Relaxed surfaces of SrGdMnFeO6 (P21)

Miller indices refer to the conventional cell with roughly a = 5.4 Å, b = 5.5 Å, c = 7.7 Å, beta = 90.1°. A slab's termination, or an adsorbate's site, needn't be the most stable one. Unless it was free, the lattice is the bulk crystal's, which may come from another functional.

A (001) slab (4 Fe, 4 Gd, 4 Mn, 24 O and 4 Sr atoms, net moment 60 μB), relaxed in r2SCAN+U with the first 18 atoms held:
40
Lattice="5.4078 0 0 0 5.4489 0 0 0 29.0507" pbc="T T F"
Gd 4.024 0.247 11.596
O 4.45 2.631 11.629
Gd 1.369 2.971 11.609
O 0.943 5.356 11.576
O 2.903 4.241 13.149
O 2.56 1.566 13.151
Mn 4.071 2.733 13.492
Fe 1.337 0.018 13.556
O 5.175 1.195 13.655
O 0.17 3.86 13.651
O 3.781 2.758 15.396
Sr 4.082 5.326 15.445
O 1.604 0.033 15.505
Sr 1.303 2.601 15.456
O 0.211 3.919 17.246
O 5.215 1.136 17.25
Fe 4.048 2.742 17.345
Mn 1.314 0.008 17.409
O 3.878 2.744 7.678
O 1.519 0.028 7.794
Sr 1.368 2.597 7.87
Sr 4.018 5.326 7.864
O 5.187 1.097 9.565
Fe 4.059 2.729 9.601
O 0.245 3.887 9.561
Mn 1.309 5.447 9.677
O 2.45 1.543 9.993
O 2.859 4.323 9.99
O 2.494 1.514 17.766
O 2.827 4.282 17.765
O 4.448 2.667 19.309
O 0.931 5.375 19.259
Gd 3.999 0.208 19.371
Gd 1.395 2.952 19.388
O 2.627 1.524 20.827
O 2.832 4.206 20.827
Mn 4.113 2.786 21.094
Fe 1.269 0.083 21.155
O 5.23 1.288 21.319
O 0.122 3.95 21.308

A (010) slab (4 Fe, 4 Gd, 4 Mn, 24 O and 4 Sr atoms, net moment 60 μB), relaxed in r2SCAN+U with the first 16 atoms held:
40
Lattice="5.4078 0 0 0.0074 7.6956 0 0 0 25.9764" pbc="T T F"
Sr 1.318 3.842 11.509
O 4.464 7.669 11.539
Mn 4.086 5.806 11.641
Fe 4.063 1.954 11.651
O 3.796 3.903 11.666
Gd 1.384 7.689 11.879
O 0.226 2.052 12.828
O 0.185 5.648 12.768
O 2.918 6.149 13.149
O 2.841 1.548 13.199
Sr 4.097 3.854 14.234
O 0.951 0.026 14.264
Mn 1.329 1.889 14.365
O 1.619 3.793 14.39
Fe 1.352 5.742 14.375
Gd 4.031 0.006 14.604
O 2.932 1.668 8.019
O 3.067 6.002 7.972
Sr 4.04 3.839 8.635
O 0.902 0.032 8.818
O 1.507 3.779 8.912
Mn 1.471 1.851 9.007
Fe 1.535 5.817 8.951
Gd 4.049 7.677 9.142
O 5.17 2.062 10.012
O 5.179 5.619 10.086
O 2.415 1.574 10.55
O 2.536 6.15 10.593
O 5.216 1.991 15.466
O 5.148 5.716 15.506
O 2.5 1.595 15.926
O 2.513 6.035 16.004
O 4.229 7.652 17.001
Gd 1.132 0.011 17.068
Fe 4.235 1.997 17.114
Sr 1.359 3.827 17.052
Mn 4.202 5.749 17.054
O 3.857 3.892 17.181
O 0.378 1.828 18.113
O 0.264 5.799 18.062

A (11-2) slab (8 Fe, 8 Gd, 8 Mn, 48 O and 8 Sr atoms, net moment 120 μB), relaxed in r2SCAN+U with the first 32 atoms held:
80
Lattice="7.6769 0 0 0.0632 10.8661 0 0 0 26.0862" pbc="T T F"
O 4.875 4.645 11.381
Sr 0.899 7.419 11.629
Sr 4.791 7.389 11.583
O 0.994 9.891 11.552
Mn 6.81 10.198 11.635
O 4.917 10.617 11.572
Mn 6.743 4.741 11.708
Fe 2.933 4.776 11.653
Fe 2.957 10.173 11.7
Gd 5.013 2.138 11.782
Gd 1.139 2.172 11.799
O 0.96 4.663 12.115
O 6.994 0.91 12.732
O 3.131 3.121 12.797
O 6.482 6.169 12.916
O 3.156 8.666 12.949
O 2.623 0.609 13.146
O 6.623 9.008 13.137
O 6.405 3.561 13.163
O 3.171 5.872 13.326
O 1.065 7.355 14.099
O 4.799 1.735 14.27
O 1.044 2.461 14.29
Sr 0.981 10.099 14.301
Sr 4.767 10.129 14.347
Mn 2.937 2.042 14.353
Fe 6.761 2.016 14.418
Mn 2.934 7.451 14.427
Fe 6.8 7.486 14.371
Gd 1.203 4.848 14.501
Gd 5.006 4.882 14.517
O 4.827 7.373 14.834
O 6.645 3.63 7.909
O 2.846 5.995 7.86
O 6.791 9.43 8.023
O 3.013 0.274 8.118
O 1.037 1.866 8.701
Sr 0.951 4.75 8.766
O 4.867 7.413 8.842
Sr 4.807 4.806 8.863
O 1.073 7.773 8.908
Fe 6.767 7.781 8.921
Fe 6.797 2.212 8.986
Mn 2.937 7.331 8.963
Mn 2.866 1.81 9.075
Gd 1.113 10.204 9.055
Gd 4.975 10.273 9.126
O 4.789 1.864 9.306
O 3.141 9.076 10.025
O 6.928 0.429 10.076
O 2.672 3.5 10.071
O 6.951 5.915 10.206
O 2.801 6.322 10.491
O 2.604 0.918 10.605
O 6.529 8.731 10.559
O 6.972 3.136 10.703
O 3.153 3.653 15.384
O 6.996 5.824 15.446
O 2.727 8.916 15.519
O 6.893 0.47 15.575
O 2.776 0.845 15.931
O 2.61 6.291 15.936
O 6.551 3.314 16.031
O 6.951 8.577 16.064
Mn 6.809 4.984 17.038
O 4.88 5.193 16.98
Sr 4.785 1.888 17.095
Fe 2.978 4.554 17.122
O 0.962 4.652 17.109
Gd 4.956 7.549 17.122
Gd 1.098 7.567 17.124
Fe 2.948 9.964 17.086
O 4.929 10.045 17.054
Mn 6.856 10.339 17.093
Sr 0.968 2.038 17.219
O 1.02 10.021 17.393
O 6.896 6.534 18.011
O 3.042 8.296 18.07
O 6.709 0.818 18.182
O 3.019 3.118 18.166

A (112) slab (8 Fe, 8 Gd, 8 Mn, 48 O and 8 Sr atoms, net moment 120 μB), relaxed in r2SCAN+U with the first 32 atoms held:
80
Lattice="7.6769 0 0 -0.0528 10.8736 0 0 0 26.1394" pbc="T T F"
O 4.804 0.813 11.419
O 4.775 5.687 11.625
O 1.012 6.421 11.605
Sr 4.738 8.937 11.634
Mn 2.942 0.731 11.726
Fe 6.767 0.665 11.701
Mn 2.881 6.094 11.702
Fe 6.748 6.149 11.737
Sr 0.846 8.891 11.663
Gd 1.144 3.285 11.85
Gd 5.018 3.302 11.816
O 1.05 0.795 12.145
O 3.137 2.289 12.801
O 6.985 4.479 12.837
O 3.103 7.574 12.914
O 6.443 10.096 13.006
O 2.62 4.889 13.133
O 6.41 1.925 13.242
O 6.571 7.387 13.256
O 3.137 10.51 13.307
O 0.942 8.975 14.136
O 0.965 2.975 14.341
O 4.88 3.709 14.322
Mn 6.749 3.382 14.418
Sr 0.928 6.226 14.35
Sr 4.714 6.18 14.38
Fe 2.904 8.827 14.417
Mn 6.757 8.893 14.443
Gd 1.208 0.59 14.533
Fe 2.938 3.438 14.454
Gd 5.012 0.574 14.566
O 4.864 8.956 14.861
O 2.807 10.447 7.873
O 6.633 1.924 8.009
O 3.022 5.249 8.121
O 6.704 7.012 8.101
O 0.956 3.505 8.719
Sr 0.981 0.732 8.797
Sr 4.792 0.635 8.909
O 4.867 8.82 8.892
O 0.964 8.473 9.001
Mn 6.721 8.554 9.034
Fe 2.867 9.037 8.979
Mn 6.806 3.274 9.089
Fe 2.887 3.619 9.053
Gd 1.084 6.108 9.112
Gd 4.886 6.074 9.162
O 4.865 3.518 9.339
O 6.914 5.011 10.043
O 6.865 10.329 10.103
O 2.647 1.923 10.222
O 3.099 7.197 10.155
O 2.549 4.599 10.649
O 6.499 7.655 10.58
O 2.739 10.094 10.627
O 6.978 2.39 10.681
O 3.124 1.724 15.494
O 6.952 4.868 15.545
O 6.959 10.46 15.463
O 2.728 7.34 15.589
O 6.507 2.166 15.948
O 6.938 7.783 16.019
O 2.58 10.041 16.04
O 2.817 4.672 16.1
O 4.811 0.32 17.057
Fe 6.824 0.483 17.149
O 1.036 0.88 17.136
Mn 2.961 0.852 17.096
Fe 6.809 5.934 17.143
O 4.827 6.344 17.064
Mn 2.907 6.392 17.112
Gd 4.931 8.778 17.147
Sr 0.956 3.427 17.234
Sr 4.838 3.552 17.16
Gd 1.013 8.757 17.163
O 1.051 6.37 17.407
O 3.005 7.96 18.083
O 6.83 9.713 18.089
O 3.074 2.197 18.165
O 6.734 4.537 18.262

A (001) slab (8 Fe, 8 Gd, 8 Mn, 48 O and 8 Sr atoms, net moment 120 μB), relaxed in r2SCAN+U:
80
Lattice="5.4489 0 0 0 10.8157 0 0 0 30.9008" pbc="T T F"
O 2.752 7.073 7.67
O 0.046 9.196 7.807
Sr 5.364 6.821 7.851
Sr 2.619 9.435 7.892
O 1.224 0.234 9.448
O 4.023 5.128 9.367
Fe 2.764 6.617 9.468
O 3.898 10.661 9.539
O 1.111 5.532 9.551
Mn 0.033 9.559 9.592
Fe 2.741 1.357 9.85
Mn 5.445 4.077 9.886
O 4.313 8 9.973
O 1.525 8.34 9.981
O 4.225 2.618 10.183
O 1.454 2.873 10.196
Gd 0.288 6.909 11.537
Gd 3.007 9.36 11.549
Gd 0.196 1.335 11.594
Gd 2.903 4.067 11.63
O 5.291 4.568 11.611
O 2.667 6.385 11.58
O 5.375 9.863 11.554
O 2.6 0.872 11.687
O 4.223 2.515 13.147
O 4.25 7.911 13.13
O 1.578 8.254 13.123
O 1.538 2.846 13.156
Mn 2.719 1.333 13.529
Mn 2.739 6.735 13.457
Fe 0.018 9.498 13.539
Fe 0 4.063 13.589
O 1.204 5.626 13.617
O 1.192 0.233 13.714
O 3.849 5.227 13.671
O 3.876 10.665 13.677
O 2.757 1.659 15.407
Sr 5.321 6.722 15.414
O 2.749 7.022 15.383
Sr 2.593 9.501 15.435
Sr 5.317 1.337 15.466
O 0.024 3.816 15.518
Sr 2.597 4.116 15.486
O 0.033 9.178 15.494
O 1.152 0.173 17.224
O 1.125 5.611 17.23
O 3.916 10.605 17.187
O 3.928 5.212 17.284
Fe 2.724 6.775 17.312
Fe 2.743 1.34 17.362
Mn 0.015 4.103 17.444
Mn 5.444 9.505 17.372
O 4.263 7.992 17.744
O 4.302 2.584 17.778
O 1.526 2.927 17.771
O 1.498 8.323 17.754
O 5.324 9.966 19.214
O 2.65 0.975 19.346
O 5.392 4.453 19.321
O 2.566 6.27 19.29
Gd 0.179 6.771 19.271
Gd 2.921 9.503 19.307
Gd 0.282 1.478 19.352
Gd 3.013 3.929 19.364
O 4.179 7.965 20.705
O 1.501 8.22 20.718
O 4.249 2.498 20.92
O 1.589 2.838 20.928
Mn 2.72 6.761 21.015
Fe 0.017 9.481 21.051
Mn 2.757 1.279 21.309
O 1.174 0.177 21.362
Fe 0.039 4.221 21.433
O 3.836 5.306 21.35
O 1.299 5.71 21.533
O 3.948 10.604 21.453
Sr 5.344 1.403 23.009
Sr 2.64 4.017 23.05
O 2.77 1.642 23.094
O 0.028 3.765 23.231
